Relaxed structures: amorphous Ti0.9Al0.1O1.42N0.35 on GaN

The learned potential PET-MAD made the insulator by melting and quenching. DFT then relaxed each cell, the stacks only partly.

A periodic stack with two interfaces, and hydrogen caps where the channel is cut (Al4Ga120H18N136O65Ti37), relaxed in r2SCAN:
380
Lattice="9.5674 5.5237 0 -9.5674 5.5237 0 0 0 45.6329" pbc="T T T"
Ga 1.618 2.771 0.033
Ga 1.612 8.318 0.013
Ga -4.763 2.769 0.14
Ga 6.406 5.545 0.053
Ga 3.193 5.55 0.053
Ga -4.775 8.277 0.131
N 0.01 1.845 0.608
N -3.135 1.866 0.647
N -4.766 4.647 0.645
N -1.592 4.609 0.578
N 1.597 4.611 0.641
N 4.797 4.62 0.639
N 0.009 7.366 0.621
N -1.555 10.121 0.592
N 3.187 1.856 0.698
N -7.953 4.631 0.657
N -3.174 7.339 0.653
N 3.19 7.377 0.697
Ga -1.6 4.604 2.548
Ga -0.005 1.842 2.57
Ga 3.184 1.838 2.621
Ga -3.172 1.85 2.596
Ga -7.97 4.608 2.593
Ga -4.778 4.623 2.587
Ga 1.588 4.605 2.592
Ga 4.784 4.608 2.606
Ga -3.179 7.351 2.59
Ga 0 7.363 2.571
Ga 3.183 7.369 2.621
Ga -1.581 10.12 2.57
N 0 0 3.237
N -4.784 2.762 3.237
N -1.595 2.762 3.237
N 1.595 2.762 3.237
N 4.784 2.762 3.237
N -6.378 5.524 3.237
N -3.189 5.524 3.237
N 0 5.524 3.237
N 3.189 5.524 3.237
N 6.378 5.524 3.237
N -1.595 8.286 3.237
N 1.595 8.286 3.237
Ga 0 0 5.194
Ga -4.784 2.762 5.194
Ga -1.595 2.762 5.194
Ga 1.595 2.762 5.194
Ga 4.784 2.762 5.194
Ga -6.378 5.524 5.194
Ga -3.189 5.524 5.194
Ga 0 5.524 5.194
Ga 3.189 5.524 5.194
Ga 6.378 5.524 5.194
Ga -1.595 8.286 5.194
Ga 1.595 8.286 5.194
N -3.189 1.841 5.835
N 0 1.841 5.835
N 3.189 1.841 5.835
N -7.973 4.603 5.835
N -4.784 4.603 5.835
N -1.595 4.603 5.835
N 1.595 4.603 5.835
N 4.784 4.603 5.835
N 7.973 4.603 5.835
N -3.189 7.365 5.835
N 0 7.365 5.835
N 3.189 7.365 5.835
Ga -3.189 1.841 7.792
Ga 0 1.841 7.792
Ga 3.189 1.841 7.792
Ga -7.973 4.603 7.792
Ga -4.784 4.603 7.792
Ga -1.595 4.603 7.792
Ga 1.595 4.603 7.792
Ga 4.784 4.603 7.792
Ga 7.973 4.603 7.792
Ga -3.189 7.365 7.792
Ga 0 7.365 7.792
Ga 3.189 7.365 7.792
N 0 0 8.432
N -4.784 2.762 8.432
N -1.595 2.762 8.432
N 1.595 2.762 8.432
N 4.784 2.762 8.432
N -6.378 5.524 8.432
N -3.189 5.524 8.432
N 0 5.524 8.432
N 3.189 5.524 8.432
N 6.378 5.524 8.432
N -1.595 8.286 8.432
N 1.595 8.286 8.432
Ga 0 0 10.389
Ga -4.784 2.762 10.389
Ga -1.595 2.762 10.389
Ga 1.595 2.762 10.389
Ga 4.784 2.762 10.389
Ga -6.378 5.524 10.389
Ga -3.189 5.524 10.389
Ga 0 5.524 10.389
Ga 3.189 5.524 10.389
Ga 6.378 5.524 10.389
Ga -1.595 8.286 10.389
Ga 1.595 8.286 10.389
N -3.189 1.841 11.029
N 0 1.841 11.029
N 3.189 1.841 11.029
N -7.973 4.603 11.029
N -4.784 4.603 11.029
N -1.595 4.603 11.029
N 1.595 4.603 11.029
N 4.784 4.603 11.029
N 7.973 4.603 11.029
N -3.189 7.365 11.029
N 0 7.365 11.029
N 3.189 7.365 11.029
H -3.189 1.841 12.049
H 0 1.841 12.049
H 3.189 1.841 12.049
H -7.973 4.603 12.049
H -1.595 4.603 12.049
H 4.784 4.603 12.049
H -3.189 7.365 12.049
H 0 7.365 12.049
H 3.189 7.365 12.049
H -3.189 1.841 16.009
H 0 1.841 16.009
H 3.189 1.841 16.009
H -7.973 4.603 16.009
H -1.595 4.603 16.009
H 4.784 4.603 16.009
H -3.189 7.365 16.009
H 0 7.365 16.009
H 3.189 7.365 16.009
N -3.189 1.841 17.029
N 0 1.841 17.029
N 3.189 1.841 17.029
N -7.973 4.603 17.029
N -4.784 4.603 17.029
N -1.595 4.603 17.029
N 1.595 4.603 17.029
N 4.784 4.603 17.029
N 7.973 4.603 17.029
N -3.189 7.365 17.029
N 0 7.365 17.029
N 3.189 7.365 17.029
Ga 0 0 17.669
Ga -4.784 2.762 17.669
Ga -1.595 2.762 17.669
Ga 1.595 2.762 17.669
Ga 4.784 2.762 17.669
Ga -6.378 5.524 17.669
Ga -3.189 5.524 17.669
Ga 0 5.524 17.669
Ga 3.189 5.524 17.669
Ga 6.378 5.524 17.669
Ga -1.595 8.286 17.669
Ga 1.595 8.286 17.669
N 0 0 19.626
N -4.784 2.762 19.626
N -1.595 2.762 19.626
N 1.595 2.762 19.626
N 4.784 2.762 19.626
N -6.378 5.524 19.626
N -3.189 5.524 19.626
N 0 5.524 19.626
N 3.189 5.524 19.626
N 6.378 5.524 19.626
N -1.595 8.286 19.626
N 1.595 8.286 19.626
Ga -3.189 1.841 20.266
Ga 0 1.841 20.266
Ga 3.189 1.841 20.266
Ga -7.973 4.603 20.266
Ga -4.784 4.603 20.266
Ga -1.595 4.603 20.266
Ga 1.595 4.603 20.266
Ga 4.784 4.603 20.266
Ga 7.973 4.603 20.266
Ga -3.189 7.365 20.266
Ga 0 7.365 20.266
Ga 3.189 7.365 20.266
N -3.189 1.841 22.223
N 0 1.841 22.223
N 3.189 1.841 22.223
N -7.973 4.603 22.223
N -4.784 4.603 22.223
N -1.595 4.603 22.223
N 1.595 4.603 22.223
N 4.784 4.603 22.223
N 7.973 4.603 22.223
N -3.189 7.365 22.223
N 0 7.365 22.223
N 3.189 7.365 22.223
Ga 0 0 22.863
Ga -4.784 2.762 22.863
Ga -1.595 2.762 22.863
Ga 1.595 2.762 22.863
Ga 4.784 2.762 22.863
Ga -6.378 5.524 22.863
Ga -3.189 5.524 22.863
Ga 0 5.524 22.863
Ga 3.189 5.524 22.863
Ga 6.378 5.524 22.863
Ga -1.595 8.286 22.863
Ga 1.595 8.286 22.863
N 0 0 24.82
N -4.784 2.762 24.82
N -1.595 2.762 24.82
N 1.595 2.762 24.82
N 4.784 2.762 24.82
N -6.378 5.524 24.82
N -3.189 5.524 24.82
N 0 5.524 24.82
N 3.189 5.524 24.82
N 6.378 5.524 24.82
N -1.595 8.286 24.82
N 1.595 8.286 24.82
Ga -1.596 4.602 25.435
Ga -0.007 7.367 25.443
Ga -0.008 1.828 25.494
Ga -4.785 4.602 25.461
Ga 1.597 4.602 25.464
Ga 4.791 4.603 25.453
Ga 7.983 4.616 25.51
Ga -6.379 7.359 25.475
Ga -3.186 7.371 25.452
Ga 3.189 7.358 25.461
Ga 6.373 7.355 25.452
Ga 1.57 10.14 25.505
N -4.789 4.587 27.42
N -1.606 4.605 27.363
N 1.587 4.595 27.419
N 4.793 4.578 27.369
N 3.175 7.342 27.419
N 6.347 7.332 27.392
N -3.185 7.371 27.388
N -0.026 7.356 27.389
N -0.049 1.837 27.451
N 7.991 4.624 27.473
N -6.399 7.326 27.451
N 1.514 10.144 27.479
Ga -1.65 2.777 27.987
Ga 1.566 2.753 28.046
Ga -3.191 5.529 28.005
Ga -0.015 5.51 27.981
Ga -4.798 8.273 28.007
Ga -1.602 8.301 28.04
Ga 1.557 8.269 27.978
Ga 4.778 8.261 28.005
Ga -6.41 5.475 28.068
Ga 3.202 5.475 28.068
Ga 6.364 5.486 28.097
Ga -0.059 0.061 28.357
O 1.411 2.597 29.845
O -2.192 3.05 29.772
O -6.425 4.92 29.847
O 3.465 5.126 29.827
O -0.221 5.619 29.832
O -3.028 5.689 29.832
O 1.609 8.008 29.85
O -4.592 8.245 29.844
O 4.711 8.078 29.944
O -1.493 8.331 29.924
N 6.362 5.592 30.012
N -0.242 0.307 30.314
Al 6.289 7.368 30.564
Ti 3.106 8.871 30.597
Ti -1.651 4.623 30.857
Ti 4.877 4.694 30.86
Ti -0.038 7.202 30.918
Ti -3.333 7.354 30.916
Ti 0.696 1.801 31.22
Ti -1.502 10.084 31.241
O -0.438 3.382 31.659
O -1.611 6.526 31.797
N -3.268 9.052 31.802
O 0.057 8.844 31.919
O 2.377 1.458 32.087
O 1.052 6.469 32.203
N -2.858 1.748 32.334
O 4.536 5.789 32.322
O -4.192 6.495 32.333
O -2.611 4.353 32.393
O 2.885 8.999 32.388
O 7.991 4.8 33.019
Ti -1.681 2.776 33.2
Ti -5.844 6.97 33.239
Ti 1.322 8.683 33.268
O -0.062 1.675 33.408
Ti 6.516 3.805 33.639
Ti -2.574 5.957 33.637
Ti 5.399 6.69 33.699
O 4.375 3.035 33.836
Ti 0.897 5.666 33.852
O 2.03 4.383 34.25
O -0.866 5.273 34.18
O -2.472 7.675 34.236
O 1.061 10.081 34.319
O 5.937 5.28 34.637
O 1.567 7.27 34.557
O -3.93 5.166 34.67
Ti 0.82 0.842 34.752
O -2.739 2.65 34.775
O 4.274 7.759 34.809
N -6.947 6.975 34.858
Ti 3.039 3.223 35.35
Ti -4.134 3.6 35.582
O -0.081 1.366 36.259
Ti 2.598 7.695 36.255
O -5.898 3.726 36.693
O 4.373 3.663 36.749
N 1.765 3.475 36.838
O 1.028 8.209 36.816
O 2.946 6.137 37.103
O -2.007 8.198 37.088
O -3.497 3.948 37.304
O -4.625 6.486 37.328
Ti 0.247 2.63 37.547
Ti -3.773 8.093 37.469
Al -0.413 8.176 37.798
Ti 2.913 4.444 37.99
Ti -5.35 4.99 38.032
O -1.048 3.919 38.376
O -6.981 5.265 38.879
O -0.097 6.767 38.893
O 0.135 9.365 39.034
N 0.624 1.66 39.1
Ti -2.972 3.69 39.097
O 1.394 4.522 39.244
O -3.654 8.408 39.204
O 3.259 2.846 39.254
O 5.892 7.57 39.344
O 4.212 5.19 39.492
O 2.682 7.781 39.489
O -4.421 4.666 39.555
Ti -0.356 5.061 39.715
Ti -8.496 5.419 39.761
Ti 4.257 6.919 39.958
Ti 0.974 7.945 40.225
Ti 1.658 2.813 40.295
Ti 4.7 3.353 40.479
O -1.984 4.609 40.63
O -0.492 7.137 41.28
O 1.004 9.583 41.281
N 1.666 1.194 41.511
N 0.307 3.842 41.494
O -4.794 7.268 41.543
O -1.412 0.859 41.61
O 5.996 4.161 41.593
O 3.016 3.656 41.676
N 1.949 6.574 41.676
O 4.848 6.797 41.72
O -6.091 3.711 41.99
Ti 6.431 5.815 42.154
Ti -0.106 1.611 42.603
Ti -1.184 4.406 42.578
Ti 1.822 4.956 42.574
Ti 3.082 1.845 42.757
Al -7.772 4.616 42.821
Ti 3.145 7.569 42.844
Ti -3.394 7.325 42.94
Ti -0.036 7.406 43.001
Al -4.94 4.491 43.146
N -3.313 5.452 43.48
N -1.246 2.865 43.597
N 0.064 5.543 43.632
N -6.365 5.631 43.693
O -9.211 5.655 43.71
N -1.727 7.97 43.679
N 1.557 8.436 43.742
O 1.827 2.788 43.807
O 3.044 5.767 43.846
O 6.471 5.689 43.872
O -4.776 8.014 43.925
O -4.913 2.895 43.965
Ga -1.56 2.775 45.509
Ga -3.178 5.515 45.497
Ga -9.522 5.53 45.591
Ga 0.013 5.521 45.577
Ga -6.373 5.565 45.62
Ga -1.607 8.267 45.573

A periodic stack with two interfaces, and hydrogen caps where the channel is cut (Al4Ga120H18N136O65Ti37), relaxed in r2SCAN:
380
Lattice="9.5674 5.5237 0 -9.5674 5.5237 0 0 0 45.9376" pbc="T T T"
Ga 0.037 0.029 0.027
Ga 1.578 2.784 0.029
Ga -3.188 5.56 0.029
Ga 1.605 8.307 0.036
Ga -0.007 5.534 0.098
Ga 6.415 5.549 0.062
Ga -6.357 5.574 0.059
Ga -1.574 8.321 0.075
N -3.207 1.886 0.614
N -0.02 1.866 0.649
N 3.195 1.886 0.648
N -4.778 4.626 0.634
N 4.811 4.636 0.639
N -3.177 7.412 0.646
N 3.208 7.369 0.573
N -7.944 4.63 0.667
N -1.614 4.613 0.659
N 1.595 4.622 0.66
N 0.023 7.383 0.661
N -1.544 10.145 0.677
Ga -0.008 1.847 2.592
Ga 3.191 1.848 2.595
Ga -3.194 1.857 2.568
Ga -7.97 4.609 2.609
Ga -4.782 4.599 2.583
Ga -1.602 4.597 2.599
Ga 1.599 4.604 2.603
Ga 4.786 4.605 2.587
Ga 7.981 4.607 2.615
Ga -3.193 7.372 2.595
Ga 0.005 7.368 2.615
Ga 3.2 7.364 2.557
N 0 0 3.237
N -4.784 2.762 3.237
N -1.595 2.762 3.237
N 1.595 2.762 3.237
N 4.784 2.762 3.237
N -6.378 5.524 3.237
N -3.189 5.524 3.237
N 0 5.524 3.237
N 3.189 5.524 3.237
N 6.378 5.524 3.237
N -1.595 8.286 3.237
N 1.595 8.286 3.237
Ga 0 0 5.194
Ga -4.784 2.762 5.194
Ga -1.595 2.762 5.194
Ga 1.595 2.762 5.194
Ga 4.784 2.762 5.194
Ga -6.378 5.524 5.194
Ga -3.189 5.524 5.194
Ga 0 5.524 5.194
Ga 3.189 5.524 5.194
Ga 6.378 5.524 5.194
Ga -1.595 8.286 5.194
Ga 1.595 8.286 5.194
N -3.189 1.841 5.835
N 0 1.841 5.835
N 3.189 1.841 5.835
N -7.973 4.603 5.835
N -4.784 4.603 5.835
N -1.595 4.603 5.835
N 1.595 4.603 5.835
N 4.784 4.603 5.835
N 7.973 4.603 5.835
N -3.189 7.365 5.835
N 0 7.365 5.835
N 3.189 7.365 5.835
Ga -3.189 1.841 7.792
Ga 0 1.841 7.792
Ga 3.189 1.841 7.792
Ga -7.973 4.603 7.792
Ga -4.784 4.603 7.792
Ga -1.595 4.603 7.792
Ga 1.595 4.603 7.792
Ga 4.784 4.603 7.792
Ga 7.973 4.603 7.792
Ga -3.189 7.365 7.792
Ga 0 7.365 7.792
Ga 3.189 7.365 7.792
N 0 0 8.432
N -4.784 2.762 8.432
N -1.595 2.762 8.432
N 1.595 2.762 8.432
N 4.784 2.762 8.432
N -6.378 5.524 8.432
N -3.189 5.524 8.432
N 0 5.524 8.432
N 3.189 5.524 8.432
N 6.378 5.524 8.432
N -1.595 8.286 8.432
N 1.595 8.286 8.432
Ga 0 0 10.389
Ga -4.784 2.762 10.389
Ga -1.595 2.762 10.389
Ga 1.595 2.762 10.389
Ga 4.784 2.762 10.389
Ga -6.378 5.524 10.389
Ga -3.189 5.524 10.389
Ga 0 5.524 10.389
Ga 3.189 5.524 10.389
Ga 6.378 5.524 10.389
Ga -1.595 8.286 10.389
Ga 1.595 8.286 10.389
N -3.189 1.841 11.029
N 0 1.841 11.029
N 3.189 1.841 11.029
N -7.973 4.603 11.029
N -4.784 4.603 11.029
N -1.595 4.603 11.029
N 1.595 4.603 11.029
N 4.784 4.603 11.029
N 7.973 4.603 11.029
N -3.189 7.365 11.029
N 0 7.365 11.029
N 3.189 7.365 11.029
H -3.189 1.841 12.049
H 0 1.841 12.049
H 3.189 1.841 12.049
H -7.973 4.603 12.049
H -1.595 4.603 12.049
H 4.784 4.603 12.049
H -3.189 7.365 12.049
H 0 7.365 12.049
H 3.189 7.365 12.049
H -3.189 1.841 16.009
H 0 1.841 16.009
H 3.189 1.841 16.009
H -7.973 4.603 16.009
H -1.595 4.603 16.009
H 4.784 4.603 16.009
H -3.189 7.365 16.009
H 0 7.365 16.009
H 3.189 7.365 16.009
N -3.189 1.841 17.029
N 0 1.841 17.029
N 3.189 1.841 17.029
N -7.973 4.603 17.029
N -4.784 4.603 17.029
N -1.595 4.603 17.029
N 1.595 4.603 17.029
N 4.784 4.603 17.029
N 7.973 4.603 17.029
N -3.189 7.365 17.029
N 0 7.365 17.029
N 3.189 7.365 17.029
Ga 0 0 17.669
Ga -4.784 2.762 17.669
Ga -1.595 2.762 17.669
Ga 1.595 2.762 17.669
Ga 4.784 2.762 17.669
Ga -6.378 5.524 17.669
Ga -3.189 5.524 17.669
Ga 0 5.524 17.669
Ga 3.189 5.524 17.669
Ga 6.378 5.524 17.669
Ga -1.595 8.286 17.669
Ga 1.595 8.286 17.669
N 0 0 19.626
N -4.784 2.762 19.626
N -1.595 2.762 19.626
N 1.595 2.762 19.626
N 4.784 2.762 19.626
N -6.378 5.524 19.626
N -3.189 5.524 19.626
N 0 5.524 19.626
N 3.189 5.524 19.626
N 6.378 5.524 19.626
N -1.595 8.286 19.626
N 1.595 8.286 19.626
Ga -3.189 1.841 20.266
Ga 0 1.841 20.266
Ga 3.189 1.841 20.266
Ga -7.973 4.603 20.266
Ga -4.784 4.603 20.266
Ga -1.595 4.603 20.266
Ga 1.595 4.603 20.266
Ga 4.784 4.603 20.266
Ga 7.973 4.603 20.266
Ga -3.189 7.365 20.266
Ga 0 7.365 20.266
Ga 3.189 7.365 20.266
N -3.189 1.841 22.223
N 0 1.841 22.223
N 3.189 1.841 22.223
N -7.973 4.603 22.223
N -4.784 4.603 22.223
N -1.595 4.603 22.223
N 1.595 4.603 22.223
N 4.784 4.603 22.223
N 7.973 4.603 22.223
N -3.189 7.365 22.223
N 0 7.365 22.223
N 3.189 7.365 22.223
Ga 0 0 22.863
Ga -4.784 2.762 22.863
Ga -1.595 2.762 22.863
Ga 1.595 2.762 22.863
Ga 4.784 2.762 22.863
Ga -6.378 5.524 22.863
Ga -3.189 5.524 22.863
Ga 0 5.524 22.863
Ga 3.189 5.524 22.863
Ga 6.378 5.524 22.863
Ga -1.595 8.286 22.863
Ga 1.595 8.286 22.863
N 0 0 24.82
N -4.784 2.762 24.82
N -1.595 2.762 24.82
N 1.595 2.762 24.82
N 4.784 2.762 24.82
N -6.378 5.524 24.82
N -3.189 5.524 24.82
N 0 5.524 24.82
N 3.189 5.524 24.82
N 6.378 5.524 24.82
N -1.595 8.286 24.82
N 1.595 8.286 24.82
Ga 3.188 7.367 25.423
Ga 0.003 1.828 25.482
Ga 3.186 1.85 25.461
Ga -7.971 4.615 25.474
Ga -4.783 4.609 25.455
Ga -1.596 4.595 25.471
Ga 1.592 4.596 25.484
Ga 4.788 4.605 25.464
Ga -3.195 7.367 25.491
Ga -0.006 7.35 25.454
Ga 6.379 7.36 25.47
Ga -1.597 10.117 25.483
N 3.175 7.377 27.341
N -0.006 1.768 27.43
N 3.172 1.869 27.393
N -1.599 4.541 27.418
N -7.951 4.616 27.441
N -4.788 4.606 27.387
N 4.777 4.614 27.4
N -0.004 7.283 27.387
N 6.361 7.343 27.435
N -1.612 10.061 27.421
N 1.601 4.564 27.459
N -3.227 7.353 27.459
Ga 1.57 8.264 27.941
Ga -1.598 2.691 28.046
Ga -6.351 5.574 28.039
Ga 3.18 5.555 27.996
Ga 4.759 8.282 27.981
Ga 1.572 2.707 28.121
Ga 4.749 2.784 28.061
Ga -0.002 5.441 28.085
Ga -3.19 5.491 28.082
Ga 6.382 5.491 28.1
Ga -1.592 8.213 28.098
Ga -0.016 10.963 28.131
O -5.081 3.009 29.813
O -5.951 5.996 29.837
O 3.351 5.952 29.802
O 1.485 8.218 29.783
O -1.403 2.256 29.909
O 4.434 3.18 29.897
O -0.196 4.943 29.936
N -1.295 7.724 29.922
N 1.47 2.513 30.03
N -3.151 5.336 29.974
N 6.329 5.499 30.011
N -0.253 10.489 29.98
Ti -4.823 4.746 30.697
Ti 4.711 4.962 30.696
Ti -1.57 5.971 30.754
Ti -0.117 3.066 30.924
Ti 8.046 5.894 30.947
Ti 2.976 7.807 30.869
Ti -0.178 8.782 30.914
Ti 3.056 2.246 30.974
O -6.422 3.872 31.643
O 2.897 3.898 31.936
O 4.049 6.618 32.114
O 1.185 7.797 32.144
O -1.44 9.99 32.204
N -0.282 1.592 32.316
O -1.182 4.061 32.296
O 5.313 4.338 32.41
O -6.473 6.599 32.401
O -1.34 6.761 32.372
O -4.352 4.865 32.452
O 6.699 6.834 32.745
Ti -1.658 2.666 33.388
Ti 3.484 4.906 33.363
Ti -5.974 5.084 33.367
Ti 6.65 4.848 33.532
O 1.479 10.088 33.641
Ti 4.982 7.383 33.679
Ti 0.316 0.526 33.848
Ti 1.642 8.188 33.831
O 2.236 6.175 34.008
Ti -0.863 6.361 34.08
O 3.538 8.552 34.078
O -3.299 3.076 34.555
N 5.113 5.796 34.621
N -0.087 7.958 34.74
O 1.617 1.339 34.798
O 3.152 3.958 34.844
O 8.343 5.071 34.848
O -3.261 9.017 34.752
O -0.843 1.978 34.896
O 0.061 5.025 34.893
O -5.187 5.598 34.911
O -2.386 6.789 34.985
Ti 1.765 5.202 35.657
Ti -1.588 8.534 35.738
Al -3.931 6.399 35.76
Ti 5.088 4.3 36.117
Al 8.006 6.325 36.18
Ti -3.681 3.344 36.403
Ti 1.178 1.916 36.465
O 1.926 6.679 36.688
O -4.451 7.73 36.82
O 1.161 3.769 36.852
O -3.153 5.177 36.899
O 4.245 8.288 36.924
N 6.61 4.957 36.976
O -0.04 0.81 37.091
N -2.594 2.117 37.147
O 3.588 4.799 37.189
O -1.49 7.639 37.287
O 2.609 1.85 37.625
Al -2.138 6.197 38.042
Ti 3.24 7.127 37.975
Ti 6.36 6.289 38.334
Ti 2.423 3.808 38.389
Ti -5.287 7.141 38.528
O 4.687 6.467 38.937
O 1.92 5.485 39.222
O -3.496 6.528 39.162
O 2.601 8.336 39.192
O 3.882 3.097 39.393
O 0.851 3.261 39.445
O -1.232 5.426 39.383
O -5.943 5.596 39.413
O 7.675 6.161 39.62
O 0.833 10.551 39.569
Ti -7.096 4.393 40.016
Ti 0.539 4.811 40.169
Ti -0.43 0.301 40.515
Ti -2.828 5.589 40.672
O -3.937 4.344 41.406
O 0.172 1.539 41.853
O -7.361 4.327 41.92
N 1.373 4.378 41.938
O -1.369 4.898 41.94
N -3.067 6.986 41.898
O -0.947 10.256 41.931
O -2.897 1.685 42.039
O -0.186 7.508 42.06
O 3.107 1.804 42.168
Ti -3.322 3.262 42.846
Ti 1.583 1.147 43.036
Ti 2.843 3.737 43.019
Ti -1.672 6.603 43.045
Ti 0.023 8.959 42.978
Ti -0.072 4.001 43.091
Ti 7.909 6.444 43.14
Ti -4.744 6.819 43.074
Al -6.484 3.862 43.396
N -1.6 2.775 43.936
N -4.87 3.085 43.886
N 4.684 2.744 44.012
N 1.459 2.773 44.04
O 3.116 5.117 44.113
O -9.342 5.624 44.088
O -6.364 5.577 44.072
O -3.205 5.783 44.112
O -1.302 8.249 44.141
O 1.623 8.609 44.118
O -0.233 5.468 44.185
O 6.867 5.579 44.231
Ga -4.774 2.794 45.789
Ga -1.608 2.785 45.865
Ga 4.8 2.817 45.89
Ga 3.201 5.512 45.899
